Relaxed point defects in GaAs (F-43m)

Each is one defect in a periodic cell, named by the atoms that it adds and removes. Nearby atoms may have rearranged, and its site needn't be the most stable one. Unless it was free, the lattice is the bulk crystal's, which may come from another functional.

One interstitial Na atom (As27Ga27Na, charge -1), relaxed in r2SCAN:
55
Lattice="-8.4997 0 8.4997 0 8.4997 8.4997 -8.4997 8.4997 0" pbc="T T T"
Ga -0.012 0.01 0.004
Ga -2.832 2.831 0.017
Ga -5.687 5.685 0.018
Ga -5.67 2.845 2.846
Ga -2.847 5.666 2.846
Ga -8.5 5.698 2.857
Ga -11.327 8.518 2.866
Ga -5.691 8.502 2.856
Ga -8.52 11.321 2.864
As -4.26 4.257 4.274
As -7.094 7.098 4.281
As -9.924 9.921 4.287
Ga -5.683 0.018 5.677
Ga -8.512 2.852 5.667
Ga -5.674 5.677 5.687
Ga -0.021 5.672 5.678
Ga -8.507 8.508 5.7
Ga -2.846 8.51 5.667
Ga -11.346 11.339 5.695
Ga -11.255 5.783 5.812
Ga -5.77 11.242 5.815
As -7.096 4.257 7.087
As -4.253 7.097 7.088
As -12.774 9.93 7.096
As -9.935 12.767 7.098
As -9.873 7.149 7.172
As -7.149 9.872 7.174
Ga -5.693 2.841 8.513
Ga -8.509 5.634 8.521
Ga -2.842 5.691 8.515
Ga -11.388 8.515 8.52
Ga -5.634 8.506 8.523
Ga -8.515 11.386 8.522
As -9.931 4.244 9.935
As -12.769 7.085 9.936
As -7.164 7.16 9.854
As -15.602 9.92 9.924
As -9.875 9.876 9.86
As -4.246 9.93 9.936
As -12.774 12.773 9.887
As -7.086 12.769 9.937
As -9.922 15.603 9.926
Ga -11.245 11.251 11.242
Ga -5.804 5.794 11.26
Ga -8.519 8.515 11.372
Na -12.771 12.768 12.747
As -9.935 7.085 12.758
As -12.775 9.909 12.753
As -7.091 9.934 12.757
As -15.624 12.742 12.764
As -9.908 12.784 12.756
As -12.754 15.621 12.759
As -9.925 9.927 15.582
As -12.76 12.76 15.622
As -15.597 15.591 15.586

One interstitial Na atom (As64Ga64Na, charge +1), relaxed in r2SCAN:
129
Lattice="-11.3329 0 11.3329 0 11.3329 11.3329 -11.3329 11.3329 0" pbc="T T T"
Ga -0.003 0.003 0.007
Ga -2.829 2.828 0.007
Ga -5.655 5.655 0.013
Ga -8.509 8.509 0.013
Ga -2.828 0.004 2.832
Ga -5.66 2.833 2.837
Ga -0.004 2.827 2.831
Ga -8.497 5.668 2.838
Ga -2.834 5.658 2.836
Ga -11.332 8.504 2.836
Ga -5.668 8.497 2.838
Ga -8.506 11.33 2.836
As -4.252 4.251 4.255
As -7.083 7.084 4.254
As -9.915 9.913 4.254
As -12.749 12.749 4.253
Ga -5.656 0.01 5.658
Ga -8.498 2.837 5.671
Ga -2.834 2.833 5.663
Ga -11.331 5.667 5.671
Ga -5.667 5.668 5.67
Ga -0.01 5.656 5.656
Ga -14.156 8.509 5.658
Ga -8.499 8.498 5.671
Ga -2.836 8.498 5.67
Ga -11.332 11.331 5.662
Ga -5.668 11.33 5.671
Ga -8.51 14.154 5.657
As -7.083 4.252 7.085
As -9.916 7.083 7.085
As -4.25 7.084 7.085
As -12.745 9.915 7.083
As -7.083 9.916 7.085
As -9.915 12.744 7.082
As -15.584 12.755 7.083
As -12.754 15.584 7.082
Ga -8.511 0.011 8.512
Ga -11.333 2.832 8.509
Ga -5.669 2.836 8.5
Ga -14.156 5.654 8.514
Ga -8.499 5.668 8.501
Ga -2.835 5.668 8.5
Ga -11.331 8.497 8.5
Ga -5.667 8.498 8.501
Ga -0.011 8.51 8.512
Ga -8.497 11.33 8.5
Ga -2.833 11.331 8.509
Ga -14.144 11.354 8.482
Ga -11.353 14.145 8.481
Ga -5.654 14.154 8.513
Ga -16.893 8.607 8.607
Ga -8.604 16.895 8.605
As -9.914 4.251 9.916
As -12.744 7.08 9.919
As -7.083 7.084 9.918
As -9.911 9.912 9.913
As -4.25 9.914 9.917
As -7.079 12.744 9.919
As -18.418 12.755 9.918
As -12.748 12.751 9.922
As -15.587 15.589 9.913
As -12.753 18.418 9.918
As -15.517 9.981 9.984
As -9.978 15.519 9.981
Ga -8.507 2.832 11.334
Ga -11.333 5.657 11.334
Ga -5.668 5.668 11.332
Ga -8.498 8.498 11.332
Ga -2.832 8.505 11.335
Ga -11.326 11.326 11.325
Ga -5.658 11.331 11.335
Ga -14.173 14.174 11.326
Ga -14.144 8.479 11.356
Ga -17.017 11.355 11.357
Ga -8.479 14.145 11.356
Ga -11.354 17.017 11.356
As -9.917 7.08 12.745
As -7.08 9.916 12.745
As -9.923 12.751 12.75
As -18.419 15.583 12.745
As -15.583 18.419 12.746
As -12.749 4.249 12.752
As -15.582 7.081 12.757
As -18.417 9.916 12.757
As -12.75 9.924 12.751
As -21.249 12.749 12.752
As -4.249 12.75 12.753
As -15.576 12.752 12.752
As -12.75 15.578 12.751
As -7.08 15.583 12.757
As -9.915 18.418 12.757
As -12.748 21.25 12.752
Ga -11.356 8.479 14.144
Ga -8.48 11.356 14.144
Ga -17.02 14.145 14.146
Ga -14.144 17.018 14.146
Ga -8.512 5.654 14.156
Ga -5.655 8.511 14.157
Ga -14.175 11.325 14.175
Ga -11.325 14.175 14.174
As -9.985 9.984 15.515
As -15.52 15.519 15.521
As -12.755 7.081 15.584
As -15.588 9.911 15.59
As -18.418 12.743 15.585
As -12.751 12.752 15.576
As -7.082 12.755 15.586
As -21.253 15.578 15.581
As -9.911 15.589 15.59
As -18.417 18.416 15.556
As -12.744 18.418 15.586
As -15.579 21.253 15.582
Ga -8.608 8.61 16.891
Ga -16.894 16.895 16.895
Ga -11.357 11.357 17.019
Ga -14.145 14.144 17.021
As -12.754 9.917 18.42
As -15.581 12.744 18.421
As -9.916 12.755 18.42
As -18.414 15.555 18.418
As -12.745 15.583 18.421
As -21.275 18.417 18.416
Na -18.419 18.415 18.413
As -15.557 18.414 18.42
As -18.417 21.275 18.417
As -12.749 12.749 21.253
As -15.579 15.578 21.256
As -18.414 18.415 21.276
As -21.251 21.252 21.255

One interstitial Mg atom (As27Ga27Mg), relaxed in r2SCAN:
55
Lattice="-8.4997 0 8.4997 0 8.4997 8.4997 -8.4997 8.4997 0" pbc="T T T"
As -4.25 4.247 4.21
As -7.041 7.048 4.156
As -9.957 9.947 4.156
Ga -8.499 8.498 5.434
Ga -2.838 2.831 5.641
Ga -5.662 5.663 5.641
Ga -11.158 5.897 6.063
Ga -5.843 11.103 6.06
As -7.066 4.25 7.069
As -4.261 7.08 7.067
As -12.738 9.915 7.067
As -9.934 12.744 7.068
As -9.619 7.352 7.2
As -7.377 9.648 7.197
Ga -8.459 5.662 8.494
Ga -2.843 5.667 8.496
Ga -11.315 8.522 8.484
Ga -5.686 8.474 8.483
Ga -14.155 11.329 8.497
Ga -8.54 11.332 8.495
As -9.906 4.265 9.874
As -12.717 7.076 9.866
As -7.112 7.106 9.901
As -15.575 9.912 9.897
As -9.889 9.89 9.902
As -4.283 9.919 9.866
As -7.093 12.73 9.875
As -9.924 15.582 9.898
As -12.749 12.749 9.954
Ga -8.473 2.863 11.298
Ga -11.319 5.667 11.304
Ga -5.774 5.764 11.299
Ga -14.115 8.515 11.285
Ga -2.884 8.482 11.284
Ga -11.224 11.234 11.3
Ga -5.681 11.326 11.305
Ga -8.526 14.133 11.299
Ga -8.501 8.497 11.356
As -9.917 7.074 12.746
As -7.084 9.92 12.746
As -12.78 9.947 12.791
As -15.544 12.695 12.808
As -9.955 12.803 12.809
As -12.718 15.549 12.79
Mg -12.749 12.749 12.932
Ga -11.33 8.504 14.157
Ga -5.669 8.491 14.156
Ga -8.509 11.339 14.157
Ga -16.991 14.156 14.158
As -12.75 12.747 15.529
As -9.915 9.917 15.578
As -15.582 15.578 15.577
Ga -8.499 8.497 16.983
Ga -11.343 11.342 16.975
Ga -14.157 14.152 16.975

One interstitial Mg atom (As27Ga27Mg, charge -2), loosely relaxed in r2SCAN:
55
Lattice="-8.4997 0 8.4997 0 8.4997 8.4997 -8.4997 8.4997 0" pbc="T T T"
As -7.043 7.053 4.067
As -9.993 9.976 4.068
As -4.267 4.266 4.16
Ga -8.516 8.519 5.307
Ga -2.848 2.84 5.596
Ga -5.688 5.691 5.595
Ga -5.665 0.013 5.676
Ga -8.52 2.873 5.673
Ga -2.855 8.513 5.68
Ga -8.507 14.147 5.688
Ga -11.14 5.925 6.196
Ga -5.854 11.075 6.272
As -7.066 4.287 7.065
As -4.288 7.074 7.064
As -12.742 9.956 7.069
As -9.973 12.74 7.072
As -9.568 7.447 7.194
As -7.478 9.559 7.216
Ga -11.343 2.858 8.498
Ga -5.648 2.881 8.513
Ga -2.893 5.65 8.514
Ga -14.162 5.671 8.489
Ga -8.461 5.716 8.489
Ga -5.72 8.465 8.483
Ga -11.305 8.561 8.481
Ga -8.568 11.314 8.485
As -12.711 7.122 9.842
As -4.311 9.907 9.832
As -7.127 12.724 9.834
As -9.884 4.302 9.852
As -15.579 9.946 9.87
As -9.951 15.583 9.861
As -7.093 7.088 9.972
As -9.928 9.932 9.968
As -12.774 12.767 10.039
Ga -8.464 2.907 11.303
Ga -11.317 5.699 11.275
Ga -2.923 8.468 11.273
Ga -14.107 8.561 11.277
Ga -5.705 11.326 11.269
Ga -8.557 14.12 11.277
Ga -8.513 8.509 11.385
Ga -11.251 11.252 11.414
Ga -5.805 5.766 11.455
As -9.931 7.076 12.774
As -7.09 9.944 12.766
As -12.833 9.957 12.869
As -15.553 12.639 12.912
As -9.969 12.858 12.867
As -12.69 15.563 12.863
Mg -12.773 12.745 13.009
As -9.926 9.933 15.58
As -12.738 12.771 15.58
As -15.592 15.592 15.581
Ga -8.51 8.513 16.985

One interstitial Mg atom (As27Ga27Mg, charge -1, atomic moments summing to 0.6 μB), loosely relaxed in r2SCAN:
55
Lattice="-8.4997 0 8.4997 0 8.4997 8.4997 -8.4997 8.4997 0" pbc="T T T"
As -7.043 7.052 4.118
As -9.985 9.973 4.121
As -4.264 4.264 4.198
Ga -8.511 8.515 5.363
Ga -2.849 2.844 5.633
Ga -5.68 5.683 5.631
Ga -5.676 0.006 5.669
Ga -8.522 2.863 5.671
Ga -2.849 8.518 5.673
Ga -8.503 14.162 5.676
Ga -11.146 5.914 6.132
Ga -5.867 11.092 6.188
As -7.073 4.274 7.074
As -4.277 7.083 7.073
As -12.752 9.942 7.072
As -9.957 12.754 7.075
As -9.596 7.413 7.203
As -7.452 9.591 7.228
Ga -11.349 2.862 8.492
Ga -5.662 2.858 8.512
Ga -8.464 5.701 8.498
Ga -2.87 5.666 8.514
Ga -5.705 8.474 8.492
Ga -11.316 8.551 8.485
Ga -8.564 11.332 8.498
As -9.903 4.294 9.869
As -12.719 7.108 9.86
As -7.104 7.103 9.949
As -15.585 9.935 9.894
As -9.919 9.92 9.943
As -4.301 9.923 9.856
As -7.116 12.734 9.86
As -9.943 15.59 9.89
As -12.767 12.76 9.997
Ga -8.477 2.894 11.306
Ga -11.326 5.691 11.298
Ga -14.116 8.543 11.29
Ga -2.909 8.482 11.288
Ga -5.698 11.336 11.295
Ga -8.547 14.131 11.297
Ga -5.789 5.762 11.375
Ga -8.514 8.513 11.375
Ga -11.25 11.246 11.366
As -9.931 7.084 12.765
As -7.092 9.941 12.761
As -12.819 9.959 12.839
As -9.97 12.833 12.84
As -12.711 15.56 12.83
As -15.556 12.676 12.862
Mg -12.773 12.747 12.98
As -9.928 9.932 15.587
As -12.749 12.773 15.559
As -15.596 15.595 15.588
Ga -8.513 8.514 16.995
Ga -14.166 14.171 16.989

One interstitial Mg atom (As27Ga27Mg, charge +1, atomic moments summing to 0.5 μB), relaxed in r2SCAN:
55
Lattice="-8.4997 0 8.4997 0 8.4997 8.4997 -8.4997 8.4997 0" pbc="T T T"
As -4.249 4.248 4.235
As -7.074 7.074 4.231
As -9.924 9.923 4.23
Ga -8.5 8.498 5.603
Ga -5.679 0.004 5.678
Ga -8.498 2.825 5.678
Ga -2.836 2.833 5.652
Ga -5.664 5.662 5.652
Ga -2.82 8.492 5.679
Ga -8.501 14.17 5.678
Ga -11.211 5.81 5.853
Ga -5.788 11.186 5.852
As -7.072 4.25 7.077
As -4.256 7.076 7.076
As -12.743 9.919 7.077
As -9.928 12.745 7.077
As -9.794 7.191 7.153
As -7.205 9.805 7.152
Ga -8.484 5.637 8.499
Ga -2.826 5.678 8.495
Ga -11.353 8.504 8.495
Ga -5.646 8.491 8.495
Ga 0 8.497 8.496
Ga -14.173 11.319 8.495
Ga -8.515 11.358 8.499
Ga -5.674 14.171 8.496
As -9.91 4.249 9.908
As -12.74 7.077 9.906
As -7.133 7.131 9.873
As -15.582 9.908 9.91
As -9.866 9.865 9.873
As -4.259 9.918 9.906
As -12.749 12.748 9.92
As -7.089 12.746 9.909
As -9.917 15.586 9.911
Ga -5.773 5.771 11.249
Ga -11.226 11.225 11.249
Ga -11.329 5.661 11.321
Ga -14.166 8.495 11.314
Ga -2.833 8.501 11.315
Ga -16.993 11.322 11.318
Ga -5.67 11.335 11.321
Ga -8.505 14.173 11.319
Ga -8.5 8.498 11.378
As -9.92 7.073 12.749
As -7.08 9.923 12.748
As -12.754 9.915 12.762
As -15.574 12.732 12.769
Mg -12.749 12.748 12.823
As -9.925 12.764 12.769
As -12.746 15.58 12.761
As -9.912 9.913 15.585
As -12.75 12.748 15.561
As -15.586 15.583 15.585
Ga -11.325 11.325 16.995

One interstitial Mg atom (As64Ga64Mg, charge +2), relaxed in r2SCAN:
129
Lattice="-11.3329 0 11.3329 0 11.3329 11.3329 -11.3329 11.3329 0" pbc="T T T"
Ga -2.832 2.83 0.011
Ga -0.08 0.08 0.075
Ga -5.585 5.584 0.079
Ga -8.498 8.503 0.114
Ga -2.832 0.009 2.83
Ga -5.654 2.831 2.831
Ga -0.012 2.829 2.829
Ga -8.495 5.664 2.847
Ga -2.834 5.651 2.83
Ga -11.335 8.503 2.845
Ga -5.664 8.495 2.849
Ga -8.504 11.335 2.849
As -9.915 9.915 4.249
As -4.253 4.251 4.252
As -7.084 7.084 4.251
As -12.748 12.745 4.251
Ga -5.589 0.079 5.584
Ga -0.082 5.585 5.58
Ga -2.835 2.83 5.654
Ga -8.498 2.853 5.656
Ga -11.332 5.672 5.665
Ga -5.67 5.667 5.665
Ga -14.151 8.503 5.661
Ga -8.5 8.499 5.668
Ga -2.854 8.495 5.657
Ga -11.331 11.328 5.664
Ga -5.672 11.331 5.666
Ga -8.506 14.148 5.661
As -7.086 4.254 7.079
As -9.917 7.084 7.081
As -4.255 7.084 7.078
As -12.746 9.915 7.08
As -7.084 9.916 7.081
As -9.916 12.744 7.08
As -15.572 12.759 7.095
As -12.761 15.57 7.092
Ga -8.504 0.122 8.493
Ga -11.34 2.852 8.498
Ga -5.665 2.851 8.491
Ga -14.151 5.662 8.502
Ga -8.501 5.671 8.496
Ga -2.85 5.665 8.489
Ga -16.884 8.5 8.498
Ga -11.329 8.499 8.497
Ga -5.671 8.499 8.496
Ga -0.119 8.504 8.489
Ga -14.149 11.333 8.493
Ga -8.5 11.327 8.497
Ga -2.852 11.337 8.498
Ga -11.333 14.149 8.49
Ga -5.663 14.148 8.502
Ga -8.498 16.885 8.495
As -9.918 4.253 9.91
As -12.746 7.082 9.912
As -7.084 7.084 9.912
As -15.562 9.936 9.936
As -9.916 9.915 9.913
As -4.253 9.917 9.91
As -12.748 12.75 9.912
As -7.082 12.744 9.912
As -18.397 12.772 9.932
As -15.584 15.587 9.912
As -9.932 15.562 9.93
As -12.77 18.399 9.927
Ga -8.505 2.852 11.331
Ga -11.332 5.666 11.327
Ga -5.669 5.671 11.326
Ga -14.148 8.493 11.332
Ga -8.5 8.499 11.325
Ga -2.85 8.504 11.329
Ga -16.99 11.345 11.339
Ga -11.329 11.33 11.324
Ga -5.667 11.33 11.328
Ga -8.493 14.149 11.33
Ga -14.166 14.168 11.322
Ga -11.342 16.991 11.336
As -12.746 4.251 12.745
As -9.918 7.083 12.741
As -12.749 9.921 12.743
As -7.083 9.916 12.741
As -4.252 12.745 12.745
As -9.917 12.75 12.742
As -18.415 15.587 12.745
As -12.756 15.58 12.749
As -15.584 18.417 12.744
As -15.57 7.097 12.76
As -18.393 9.938 12.77
As -21.234 12.76 12.757
As -15.577 12.76 12.751
As -7.095 15.569 12.759
As -9.934 18.397 12.767
As -12.76 21.236 12.756
Ga -8.507 5.663 14.146
Ga -11.338 8.494 14.142
Ga -5.664 8.504 14.146
Ga -8.496 11.335 14.143
Ga -14.167 11.331 14.16
Ga -17.005 14.168 14.161
Ga -11.33 14.168 14.158
Ga -14.167 17.005 14.16
As -12.764 7.096 15.565
As -15.585 9.923 15.579
As -9.94 9.938 15.554
As -18.414 12.751 15.581
As -12.758 12.76 15.569
As -7.098 12.761 15.567
As -21.239 15.568 15.567
As -15.579 15.581 15.572
As -9.922 15.587 15.578
As -18.401 18.398 15.557
As -12.751 18.416 15.579
As -15.571 21.237 15.568
Ga -8.504 8.502 16.877
Ga -11.347 11.347 16.981
Ga -14.169 14.168 16.997
Ga -16.992 16.99 16.986
As -12.776 9.939 18.387
As -15.585 12.752 18.408
As -9.941 12.776 18.389
As -18.397 15.559 18.394
As -12.752 15.587 18.407
As -21.301 18.365 18.36
As -15.562 18.396 18.396
As -18.371 21.296 18.365
Mg -19.833 19.832 19.83
As -12.763 12.761 21.231
As -15.57 15.568 21.236
As -18.364 18.364 21.298
As -21.297 21.297 21.29

One interstitial C atom (As27CGa27, charge +2), loosely relaxed in r2SCAN:
55
Lattice="-8.4997 0 8.4997 0 8.4997 8.4997 -8.4997 8.4997 0" pbc="T T T"
Ga -5.59 5.569 0.049
Ga -2.8 0.023 2.803
Ga -5.629 2.839 2.859
Ga -8.457 5.544 2.914
As -7.125 7.133 4.209
As -9.91 9.945 4.22
As -4.256 4.295 4.263
Ga -5.648 0.034 5.644
Ga -2.852 2.838 5.643
Ga -8.373 2.996 5.645
Ga -5.622 5.806 5.61
Ga -8.523 14.052 5.588
Ga -11.326 5.722 5.668
Ga -8.505 8.543 5.659
Ga -5.643 11.297 5.664
Ga -2.705 8.498 5.797
As -7.069 4.446 7.067
As -4.211 7.109 7.136
As -9.941 7.158 7.072
As -12.784 9.947 7.087
As -7.072 9.918 7.082
As -9.917 12.7 7.075
Ga -5.646 3.003 8.374
Ga -8.513 5.801 8.513
Ga -11.354 8.548 8.5
Ga -5.65 8.536 8.51
Ga -8.494 11.31 8.5
Ga -11.412 14.024 8.477
Ga -8.5 16.103 8.474
C -8.478 1.016 8.571
Ga -11.353 3.003 8.619
As -15.74 10.231 9.785
As -12.803 7.147 9.893
As -7.064 7.142 9.942
As -9.917 9.921 9.923
As -4.216 9.942 9.917
As -7.067 12.7 9.931
As -9.962 4.451 9.961
As -12.789 12.699 9.963
As -10.047 15.297 10.04
Ga -14.28 8.569 11.234
Ga -5.663 5.704 11.326
Ga -8.493 8.539 11.348
Ga -8.624 3.024 11.377
Ga -11.408 5.809 11.395
Ga -11.338 11.288 11.356
As -15.53 12.72 12.724
As -12.732 15.615 12.729
As -9.878 7.116 12.788
As -12.727 9.87 12.78
As -7.085 9.946 12.778
As -9.958 12.718 12.8
As -15.429 15.335 15.419
As -12.705 12.733 15.542
As -9.728 10.138 15.782

One interstitial C atom (As27CGa27, atomic moments summing to 1.1 μB), loosely relaxed in r2SCAN:
55
Lattice="-8.4997 0 8.4997 0 8.4997 8.4997 -8.4997 8.4997 0" pbc="T T T"
Ga -0.284 2.688 2.697
Ga -2.841 5.659 2.833
As -4.281 4.255 4.227
As -7.092 7.125 4.202
As -10.044 9.87 4.272
Ga -2.857 2.852 5.645
Ga -5.693 5.697 5.627
Ga -8.526 8.517 5.633
Ga -2.771 8.474 5.701
As -9.926 7.071 7.038
As -12.724 9.884 7.019
As -7.102 9.913 7.049
As -9.919 12.753 7.049
As -7.093 4.27 7.051
As -4.253 7.081 7.06
Ga -5.432 3.019 8.312
Ga -8.517 5.672 8.477
Ga -2.79 5.704 8.466
Ga -11.32 8.493 8.474
Ga -5.683 8.497 8.465
Ga -8.516 11.331 8.467
Ga -0.175 8.576 8.589
As -10.003 4.288 9.842
As -12.722 7.04 9.867
As -7.095 7.072 9.885
C -16.557 9.834 9.93
As -9.916 9.908 9.891
As -4.284 9.922 9.884
As -12.646 12.826 9.887
As -7.113 12.758 9.89
As -9.989 15.579 9.931
As -14.788 10.276 10.18
Ga -5.724 5.594 11.288
Ga -8.51 8.484 11.309
Ga -2.943 8.462 11.336
Ga -11.304 11.332 11.321
Ga -5.695 11.337 11.301
Ga -8.516 14.188 11.298
Ga -13.938 8.407 11.45
As -15.682 12.626 12.622
As -9.907 7.063 12.736
As -7.106 9.918 12.725
As -9.912 12.771 12.739
As -12.855 15.542 12.742
As -12.629 9.902 12.829
Ga -14.205 11.314 14.09
Ga -8.511 11.333 14.145
Ga -16.962 14.14 14.134
Ga -11.375 14.168 14.13
Ga -5.733 8.489 14.169
As -12.831 12.771 15.52
As -9.947 9.955 15.564
As -15.672 15.658 15.64
Ga -11.411 11.362 16.932
Ga -14.222 14.189 16.961

One interstitial C atom (As27CGa27, charge -2), loosely relaxed in r2SCAN:
55
Lattice="-8.4997 0 8.4997 0 8.4997 8.4997 -8.4997 8.4997 0" pbc="T T T"
Ga -0.249 2.597 2.512
Ga -5.603 2.859 2.838
Ga -8.441 5.708 2.838
As -10.09 9.725 4.16
As -4.181 4.279 4.26
As -7.03 7.143 4.257
As -8.054 11.689 4.571
Ga -8.402 8.691 5.609
Ga -11.17 11.373 5.618
Ga -8.445 2.86 5.654
Ga -5.597 5.721 5.671
Ga -11.225 5.75 5.727
Ga -14.071 8.559 5.723
As -9.79 12.835 7.036
As -7.033 4.287 7.074
As -4.2 7.103 7.132
As -9.797 7.195 7.086
As -12.649 10 7.093
As -6.936 10.018 7.066
Ga -8.451 5.712 8.494
Ga -5.692 8.507 8.541
Ga -11.263 8.551 8.519
Ga -14.117 11.362 8.494
Ga -8.432 11.366 8.469
Ga -11.29 14.09 8.519
Ga -14.062 5.742 8.568
As -9.947 4.29 9.814
As -15.544 9.882 9.816
As -4.224 9.896 9.923
As -9.839 9.972 9.93
As -7.018 12.788 9.926
As -9.903 15.569 9.91
As -7.018 7.005 10.01
As -12.662 7.164 9.99
As -12.797 12.787 9.997
Ga -8.453 8.501 11.329
Ga -11.301 11.362 11.329
Ga -11.462 16.827 11.314
Ga -11.237 5.688 11.368
Ga -14.134 8.6 11.366
Ga -14.291 13.994 11.613
As -9.786 7.058 12.799
As -7.016 9.927 12.759
As -12.736 10.027 12.799
As -9.869 12.794 12.759
As -12.785 15.513 12.808
C -15.15 13.143 13.127
Ga -14.096 11.718 14.088
Ga -16.603 14.17 14.073
Ga -11.296 8.51 14.169
As -9.871 9.935 15.58
As -12.627 12.841 15.658
As -15.475 15.652 15.651
Ga -11.325 11.324 16.984
Ga -16.977 16.974 16.977

One interstitial C atom (As27CGa27, charge -1, atomic moments summing to 0.5 μB), loosely relaxed in r2SCAN:
55
Lattice="-8.4997 0 8.4997 0 8.4997 8.4997 -8.4997 8.4997 0" pbc="T T T"
Ga -0.276 2.57 2.449
Ga -5.608 2.856 2.835
Ga -8.443 5.699 2.836
As -10.073 9.731 4.161
As -4.185 4.27 4.259
As -7.035 7.129 4.258
As -8.054 11.737 4.51
Ga -8.438 8.613 5.636
Ga -11.209 11.357 5.635
Ga -8.444 2.863 5.658
Ga -11.225 5.75 5.707
Ga -5.604 5.705 5.667
Ga -14.059 8.573 5.706
As -6.969 10.012 7.043
As -9.794 12.821 7.033
As -7.033 4.283 7.078
As -4.201 7.106 7.102
As -9.817 7.173 7.105
As -12.651 9.993 7.11
Ga -8.438 5.705 8.502
Ga -5.679 8.506 8.509
Ga -11.261 8.553 8.535
Ga -14.116 11.372 8.504
Ga -8.432 11.369 8.47
Ga -11.299 14.119 8.498
Ga -14.058 5.746 8.588
As -9.964 4.299 9.808
As -15.525 9.865 9.825
As -4.235 9.902 9.908
As -9.835 9.972 9.934
As -7.016 12.787 9.922
As -9.897 15.561 9.901
As -7.016 7.023 10
As -12.654 7.161 10.009
As -12.78 12.787 9.996
Ga -2.954 8.341 11.295
Ga -8.443 8.509 11.333
Ga -11.294 11.365 11.334
Ga -11.232 5.688 11.388
Ga -14.124 8.586 11.386
Ga -14.28 14.016 11.609
As -9.769 7.064 12.808
As -7.016 9.935 12.761
As -12.736 10.037 12.808
As -9.866 12.792 12.759
As -12.774 15.527 12.798
C -15.18 13.111 13.118
Ga -14.086 11.708 14.15
Ga -16.602 14.204 14.14
Ga -11.285 8.52 14.163
As -9.865 9.938 15.579
As -12.625 12.863 15.662
As -15.444 15.669 15.658
Ga -11.333 11.32 16.972
Ga -16.979 16.973 16.976

One interstitial C atom (As27CGa27, charge +1, atomic moments summing to 0.6 μB), loosely relaxed in r2SCAN:
55
Lattice="-8.4997 0 8.4997 0 8.4997 8.4997 -8.4997 8.4997 0" pbc="T T T"
Ga -5.598 5.572 0.028
Ga -2.809 0.017 2.807
Ga -5.641 2.837 2.867
As -7.119 7.144 4.189
As -9.918 9.945 4.22
As -4.257 4.304 4.257
Ga -2.864 2.829 5.639
Ga -5.635 5.808 5.612
Ga -8.518 14.054 5.595
Ga -5.672 0.029 5.662
Ga -8.415 2.955 5.681
Ga -11.325 5.707 5.667
Ga -8.507 8.538 5.652
As -7.054 4.431 7.049
As -9.932 7.143 7.073
As -4.203 7.117 7.12
As -7.069 9.918 7.079
As -12.787 9.951 7.083
As -9.923 12.697 7.065
Ga -5.65 2.989 8.409
Ga -8.504 5.766 8.508
Ga -11.356 8.541 8.491
Ga -5.644 8.532 8.511
Ga -8.495 11.311 8.499
Ga -11.403 14.036 8.471
Ga -8.495 16.15 8.498
C -8.502 1.04 8.605
Ga -11.343 2.959 8.594
As -15.716 10.259 9.789
As -12.801 7.14 9.891
As -7.063 7.133 9.934
As -9.918 9.918 9.922
As -4.224 9.948 9.925
As -7.068 12.707 9.927
As -9.953 4.416 9.958
As -12.769 12.717 9.952
As -10.051 15.308 10.027
Ga -14.28 8.597 11.214
Ga -5.657 5.7 11.33
Ga -8.588 2.984 11.373
Ga -11.391 5.793 11.377
Ga -8.488 8.533 11.35
Ga -11.33 11.306 11.358
Ga -8.473 14.055 11.404
As -15.533 12.726 12.73
As -12.743 15.615 12.747
As -9.881 7.115 12.789
As -12.721 9.879 12.777
As -7.089 9.951 12.78
As -9.937 12.721 12.799
Ga -14.138 11.311 14.166
Ga -11.189 8.523 14.304
As -15.456 15.343 15.438
As -12.703 12.731 15.557
As -9.741 10.159 15.776

One interstitial Zn atom (As27Ga27Zn, charge -2), relaxed in r2SCAN:
55
Lattice="-8.4997 0 8.4997 0 8.4997 8.4997 -8.4997 8.4997 0" pbc="T T T"
Ga -2.803 0.029 2.824
Ga -0.054 2.802 2.835
Ga -8.44 5.691 2.833
Ga -5.694 8.463 2.826
As -4.25 4.247 4.223
As -7.073 7.086 4.254
As -9.925 9.908 4.253
Ga -5.648 0.015 5.649
Ga -8.477 2.858 5.645
Ga -0.02 5.637 5.646
Ga -2.842 2.831 5.658
Ga -5.656 5.663 5.659
Ga -8.498 8.499 5.67
Ga -2.849 8.479 5.65
Ga -11.228 5.772 5.766
Ga -5.764 11.221 5.767
As -7.067 4.243 7.078
As -4.239 7.07 7.084
As -12.76 9.926 7.084
As -9.933 12.752 7.077
As -9.842 7.155 7.172
As -7.16 9.846 7.174
Ga -5.675 2.83 8.504
Ga -8.457 5.651 8.522
Ga -5.66 8.45 8.524
Ga -11.341 8.549 8.526
Ga -8.547 11.345 8.527
Ga -11.325 14.166 8.504
As -9.916 4.238 9.878
As -12.754 7.086 9.879
As -15.601 9.905 9.897
As -4.242 9.906 9.877
As -12.752 12.75 9.852
As -7.078 12.755 9.878
As -9.895 15.587 9.896
As -7.059 7.047 9.959
As -9.953 9.96 9.966
Ga -11.333 5.664 11.29
Ga -8.504 8.502 11.322
Ga -5.663 11.326 11.289
Ga -11.363 11.365 11.41
Ga -14.15 14.143 11.394
As -9.922 7.074 12.73
As -7.076 9.92 12.729
As -12.691 15.654 12.749
As -12.808 9.836 12.753
As -15.658 12.677 12.752
As -9.836 12.82 12.752
Zn -12.761 12.757 12.871
As -9.907 9.912 15.534
As -15.587 15.581 15.534
As -12.747 12.747 15.578
Ga -8.497 8.495 16.971
Ga -11.32 11.317 16.97
Ga -14.173 14.175 16.969
